Relaxed crystal structures

V54S (P4/mmm), no spin, relaxed in r2SCAN:
{"group": "P4/mmm", "cell": {"a": 8.976, "c": 9.098}, "sites": [["S", "1a", 0, 0, 0], ["V", "2g", 0, 0, 0.2315], ["V", "1b", 0, 0, 0.5], ["V", "8s", 0.3365, 0, 0.168], ["V", "4m", 0.336, 0, 0.5], ["V", "8r", 0.336, 0.336, 0.1661], ["V", "4k", 0.3345, 0.3345, 0.5], ["V", "4j", 0.1766, 0.1766, 0], ["V", "8r", 0.1759, 0.1759, 0.342], ["V", "4n", 0.1653, 0.5, 0], ["V", "8t", 0.1627, 0.5, 0.3317], ["V", "1c", 0.5, 0.5, 0], ["V", "2h", 0.5, 0.5, 0.3288]]}

LiV54 (P4/mmm), no spin, relaxed in r2SCAN:
{"group": "P4/mmm", "cell": {"a": 8.982, "c": 9.051}, "sites": [["Li", "1a", 0, 0, 0], ["V", "2g", 0, 0, 0.2323], ["V", "1b", 0, 0, 0.5], ["V", "8s", 0.3305, 0, 0.164], ["V", "4m", 0.336, 0, 0.5], ["V", "8r", 0.337, 0.337, 0.1673], ["V", "4k", 0.3325, 0.3325, 0.5], ["V", "4j", 0.1849, 0.1849, 0], ["V", "8r", 0.1746, 0.1746, 0.3381], ["V", "4n", 0.1649, 0.5, 0], ["V", "8t", 0.1617, 0.5, 0.3313], ["V", "1c", 0.5, 0.5, 0], ["V", "2h", 0.5, 0.5, 0.3327]]}

V54O (P4/mmm), no spin, relaxed in r2SCAN:
{"group": "P4/mmm", "cell": {"a": 8.936, "c": 9.039}, "sites": [["O", "1a", 0, 0, 0], ["V", "2g", 0, 0, 0.2089], ["V", "1b", 0, 0, 0.5], ["V", "8s", 0.337, 0, 0.1677], ["V", "4m", 0.3346, 0, 0.5], ["V", "8r", 0.3336, 0.3336, 0.1647], ["V", "4k", 0.3338, 0.3338, 0.5], ["V", "4j", 0.162, 0.162, 0], ["V", "8r", 0.1714, 0.1714, 0.337], ["V", "4n", 0.1683, 0.5, 0], ["V", "8t", 0.1658, 0.5, 0.3331], ["V", "1c", 0.5, 0.5, 0], ["V", "2h", 0.5, 0.5, 0.3308]]}

V3B2 (P4/mbm), relaxed in PBEsol:
{"group": "P4/mbm", "cell": {"a": 5.678, "c": 2.983}, "sites": [["V", "2a", 0, 0, 0], ["V", "4h", 0.1784, 0.6784, 0.5], ["B", "4g", 0.3888, 0.8888, 0]]}
